Relaxed structures: InAl3Te4

In InAl3Te4, one Al atom in 18 (site 2 of 3) was replaced by Si or Ga. All runs used one cell of 48 atoms, in which the atoms and the lattice relaxed.

InAl3Te4 (P63mc), relaxed in r2SCAN+rVV10 (our DFT code):
{"group": "P6_3mc", "cell": {"a": 4.132, "c": 34.971}, "sites": [["Al", "2a", 0, 0, 0.4252], ["Al", "2b", "1/3", "2/3", 0.6784], ["Al", "2b", "1/3", "2/3", 0.7516], ["In", "2a", 0, 0, 0.0011], ["Te", "2a", 0, 0, 0.143], ["Te", "2a", 0, 0, 0.2873], ["Te", "2b", "1/3", "2/3", 0.0435], ["Te", "2b", "1/3", "2/3", 0.8898]]}

InAl3Te4 (P63mc), relaxed in LDA (CP2K):
{"group": "P6_3mc", "cell": {"a": 4.087, "c": 34.267}, "sites": [["Al", "2a", 0, 0, 0.0749], ["Al", "2b", "1/3", "2/3", 0.7482], ["Al", "2b", "1/3", "2/3", 0.8222], ["In", "2a", 0, 0, 0.4984], ["Te", "2a", 0, 0, 0.2115], ["Te", "2a", 0, 0, 0.3586], ["Te", "2b", "1/3", "2/3", 0.4551], ["Te", "2b", "1/3", "2/3", 0.6114]]}

Si substituting for Al (site 2 of 3) in InAl3Te4 (P63mc), 1 in 18, spin-polarized, relaxed in r2SCAN+D3(BJ) (our DFT code):
{"group": "P31m", "cell": {"a": 7.144, "c": 34.863}, "sites": [["Al", "1a", 0, 0, 0.6805], ["Al", "2b", "1/3", "2/3", 0.6792], ["Al", "2b", "1/3", "2/3", 0.7515], ["Al", "3c", 0, 0.3334, 0.1782], ["Al", "3c", 0, 0.3334, 0.2515], ["Al", "3c", 0, 0.666, 0.9238], ["Al", "3c", 0, 0.6667, 0.4259], ["In", "3c", 0, 0.6658, 0.9997], ["In", "3c", 0, 0.6666, 0.5019], ["Si", "1a", 0, 0, 0.7518], ["Te", "1a", 0, 0, 0.0421], ["Te", "1a", 0, 0, 0.8887], ["Te", "2b", "1/3", "2/3", 0.0425], ["Te", "2b", "1/3", "2/3", 0.8881], ["Te", "3c", 0, 0.3334, 0.3905], ["Te", "3c", 0, 0.3335, 0.5445], ["Te", "3c", 0, 0.6667, 0.2873], ["Te", "3c", 0, 0.6667, 0.1429], ["Te", "3c", 0, 0.6704, 0.6447], ["Te", "3c", 0, 0.6725, 0.7869]]}

Si substituting for Al (site 2 of 3) in InAl3Te4 (P63mc), 1 in 18, spin-polarized, relaxed in rVV10 (our DFT code):
{"group": "P31m", "cell": {"a": 7.29, "c": 34.601}, "sites": [["Al", "1a", 0, 0, 0.68], ["Al", "2b", "1/3", "2/3", 0.6776], ["Al", "2b", "1/3", "2/3", 0.7513], ["Al", "3c", 0, 0.3333, 0.1776], ["Al", "3c", 0, 0.3333, 0.2519], ["Al", "3c", 0, 0.6665, 0.9235], ["Al", "3c", 0, 0.6667, 0.4249], ["In", "3c", 0, 0.6667, 0.0012], ["In", "3c", 0, 0.6669, 0.5026], ["Si", "1a", 0, 0, 0.7542], ["Te", "1a", 0, 0, 0.0448], ["Te", "1a", 0, 0, 0.8873], ["Te", "2b", "1/3", "2/3", 0.0448], ["Te", "2b", "1/3", "2/3", 0.8872], ["Te", "3c", 0, 0.3333, 0.3889], ["Te", "3c", 0, 0.3338, 0.5463], ["Te", "3c", 0, 0.6632, 0.7878], ["Te", "3c", 0, 0.6667, 0.2883], ["Te", "3c", 0, 0.6667, 0.1415], ["Te", "3c", 0, 0.6706, 0.6424]]}

Si substituting for Al (site 2 of 3) in InAl3Te4 (P63mc), 1 in 18, spin-polarized, relaxed in r2SCAN+rVV10 (our DFT code):
{"group": "P31m", "cell": {"a": 7.147, "c": 34.832}, "sites": [["Al", "1a", 0, 0, 0.6805], ["Al", "2b", "1/3", "2/3", 0.6791], ["Al", "2b", "1/3", "2/3", 0.7516], ["Al", "3c", 0, 0.3334, 0.2516], ["Al", "3c", 0, 0.3334, 0.178], ["Al", "3c", 0, 0.6659, 0.9237], ["Al", "3c", 0, 0.6667, 0.4259], ["In", "3c", 0, 0.6658, 0.9998], ["In", "3c", 0, 0.6666, 0.5021], ["Si", "1a", 0, 0, 0.7519], ["Te", "1a", 0, 0, 0.0423], ["Te", "1a", 0, 0, 0.8885], ["Te", "2b", "1/3", "2/3", 0.0427], ["Te", "2b", "1/3", "2/3", 0.8878], ["Te", "3c", 0, 0.3334, 0.3904], ["Te", "3c", 0, 0.3336, 0.5448], ["Te", "3c", 0, 0.6667, 0.2875], ["Te", "3c", 0, 0.6667, 0.1424], ["Te", "3c", 0, 0.6705, 0.6443], ["Te", "3c", 0, 0.6729, 0.7872]]}

Si substituting for Al (site 2 of 3) in InAl3Te4 (P63mc), 1 in 18, spin-polarized, relaxed in LDA (CP2K):
{"group": "P31m", "cell": {"a": 7.069, "c": 34.114}, "sites": [["Al", "1a", 0, 0, 0.68], ["Al", "2b", "1/3", "2/3", 0.6785], ["Al", "2b", "1/3", "2/3", 0.7517], ["Al", "3c", 0, 0.3335, 0.2518], ["Al", "3c", 0, 0.3335, 0.1775], ["Al", "3c", 0, 0.6658, 0.9236], ["Al", "3c", 0, 0.6667, 0.4258], ["In", "3c", 0, 0.6657, 0.0003], ["In", "3c", 0, 0.6666, 0.5026], ["Si", "1a", 0, 0, 0.7523], ["Te", "1a", 0, 0, 0.0437], ["Te", "1a", 0, 0, 0.8873], ["Te", "2b", "1/3", "2/3", 0.0442], ["Te", "2b", "1/3", "2/3", 0.8865], ["Te", "3c", 0, 0.3334, 0.3891], ["Te", "3c", 0, 0.3336, 0.5463], ["Te", "3c", 0, 0.6667, 0.2887], ["Te", "3c", 0, 0.6668, 0.1409], ["Te", "3c", 0, 0.6706, 0.6427], ["Te", "3c", 0, 0.6721, 0.7886]]}

Ga substituting for Al (site 2 of 3) in InAl3Te4 (P63mc), 1 in 18, relaxed in r2SCAN+D3(BJ) (our DFT code):
{"group": "P31m", "cell": {"a": 7.154, "c": 34.959}, "sites": [["Al", "1a", 0, 0, 0.6777], ["Al", "2b", "1/3", "2/3", 0.6796], ["Al", "2b", "1/3", "2/3", 0.7525], ["Al", "3c", 0, 0.3333, 0.1784], ["Al", "3c", 0, 0.3333, 0.2515], ["Al", "3c", 0, 0.6666, 0.9249], ["Al", "3c", 0, 0.6667, 0.4254], ["Ga", "1a", 0, 0, 0.7489], ["In", "3c", 0, 0.6665, 0.0007], ["In", "3c", 0, 0.6667, 0.5011], ["Te", "1a", 0, 0, 0.043], ["Te", "1a", 0, 0, 0.8897], ["Te", "2b", "1/3", "2/3", 0.0431], ["Te", "2b", "1/3", "2/3", 0.8896], ["Te", "3c", 0, 0.3333, 0.5435], ["Te", "3c", 0, 0.3333, 0.3901], ["Te", "3c", 0, 0.6659, 0.6438], ["Te", "3c", 0, 0.6667, 0.1432], ["Te", "3c", 0, 0.6667, 0.287], ["Te", "3c", 0, 0.6703, 0.7868]]}

Ga substituting for Al (site 2 of 3) in InAl3Te4 (P63mc), 1 in 18, relaxed in rVV10 (our DFT code):
{"group": "P31m", "cell": {"a": 7.278, "c": 34.708}, "sites": [["Al", "1a", 0, 0, 0.6763], ["Al", "2b", "1/3", "2/3", 0.679], ["Al", "2b", "1/3", "2/3", 0.753], ["Al", "3c", 0, 0.3333, 0.1777], ["Al", "3c", 0, "1/3", 0.2518], ["Al", "3c", 0, 0.6667, 0.4247], ["Al", "3c", 0, 0.6669, 0.9242], ["Ga", "1a", 0, 0, 0.749], ["In", "3c", 0, 0.6666, 0.502], ["In", "3c", 0, 0.6667, 0.0016], ["Te", "1a", 0, 0, 0.0452], ["Te", "1a", 0, 0, 0.8881], ["Te", "2b", "1/3", "2/3", 0.0452], ["Te", "2b", "1/3", "2/3", 0.8882], ["Te", "3c", 0, 0.3333, 0.5456], ["Te", "3c", 0, 0.3333, 0.3886], ["Te", "3c", 0, 0.6652, 0.6422], ["Te", "3c", 0, 0.6667, 0.1417], ["Te", "3c", 0, 0.6667, 0.2882], ["Te", "3c", 0, 0.6686, 0.7881]]}

Ga substituting for Al (site 2 of 3) in InAl3Te4 (P63mc), 1 in 18, relaxed in r2SCAN+rVV10 (our DFT code):
{"group": "P31m", "cell": {"a": 7.156, "c": 34.927}, "sites": [["Al", "1a", 0, 0, 0.6776], ["Al", "2b", "1/3", "2/3", 0.6794], ["Al", "2b", "1/3", "2/3", 0.7525], ["Al", "3c", 0, 0.3333, 0.2516], ["Al", "3c", 0, 0.3333, 0.1783], ["Al", "3c", 0, 0.6667, 0.9248], ["Al", "3c", 0, 0.6667, 0.4254], ["Ga", "1a", 0, 0, 0.749], ["In", "3c", 0, 0.6665, 0.0008], ["In", "3c", 0, 0.6666, 0.5014], ["Te", "1a", 0, 0, 0.0432], ["Te", "1a", 0, 0, 0.8894], ["Te", "2b", "1/3", "2/3", 0.0433], ["Te", "2b", "1/3", "2/3", 0.8894], ["Te", "3c", 0, 0.3333, 0.5439], ["Te", "3c", 0, 0.3333, 0.39], ["Te", "3c", 0, 0.666, 0.6435], ["Te", "3c", 0, 0.6667, 0.2873], ["Te", "3c", 0, 0.6667, 0.1429], ["Te", "3c", 0, 0.6705, 0.787]]}

Ga substituting for Al (site 2 of 3) in InAl3Te4 (P63mc), 1 in 18, relaxed in HSE06+D3(BJ) (our DFT code):
{"group": "P31m", "cell": {"a": 7.056, "c": 33.768}, "sites": [["Al", "1a", 0, 0, 0.6765], ["Al", "2b", "1/3", "2/3", 0.6782], ["Al", "2b", "1/3", "2/3", 0.7531], ["Al", "3c", 0, 0.3333, 0.2523], ["Al", "3c", 0, 0.3333, 0.1773], ["Al", "3c", 0, 0.6665, 0.924], ["Al", "3c", 0, 0.6667, 0.4245], ["Ga", "1a", 0, 0, 0.7498], ["In", "3c", 0, 0.6664, 0.0018], ["In", "3c", 0, 0.6666, 0.5024], ["Te", "1a", 0, 0, 0.0458], ["Te", "1a", 0, 0, 0.8874], ["Te", "2b", "1/3", "2/3", 0.0459], ["Te", "2b", "1/3", "2/3", 0.8873], ["Te", "3c", 0, 0.3333, 0.5464], ["Te", "3c", 0, 0.3333, 0.3879], ["Te", "3c", 0, 0.6657, 0.6412], ["Te", "3c", 0, 0.6667, 0.2893], ["Te", "3c", 0, 0.6667, 0.1407], ["Te", "3c", 0, 0.6697, 0.7889]]}

Ga substituting for Al (site 2 of 3) in InAl3Te4 (P63mc), 1 in 18, relaxed in LDA (CP2K):
{"group": "P31m", "cell": {"a": 7.079, "c": 34.224}, "sites": [["Al", "1a", 0, 0, 0.6771], ["Al", "2b", "1/3", "2/3", 0.6788], ["Al", "2b", "1/3", "2/3", 0.7526], ["Al", "3c", 0, 0.3333, 0.1778], ["Al", "3c", 0, 0.3333, 0.2518], ["Al", "3c", 0, 0.6667, 0.4253], ["Al", "3c", 0, 0.6668, 0.9247], ["Ga", "1a", 0, 0, 0.7491], ["In", "3c", 0, 0.6666, 0.0013], ["In", "3c", 0, 0.6666, 0.5019], ["Te", "1a", 0, 0, 0.0447], ["Te", "1a", 0, 0, 0.8882], ["Te", "2b", "1/3", "2/3", 0.0447], ["Te", "2b", "1/3", "2/3", 0.8882], ["Te", "3c", 0, 0.3333, 0.5453], ["Te", "3c", 0, 0.3334, 0.3888], ["Te", "3c", 0, 0.666, 0.6418], ["Te", "3c", 0, "2/3", 0.1414], ["Te", "3c", 0, 0.6667, 0.2886], ["Te", "3c", 0, 0.6702, 0.7881]]}
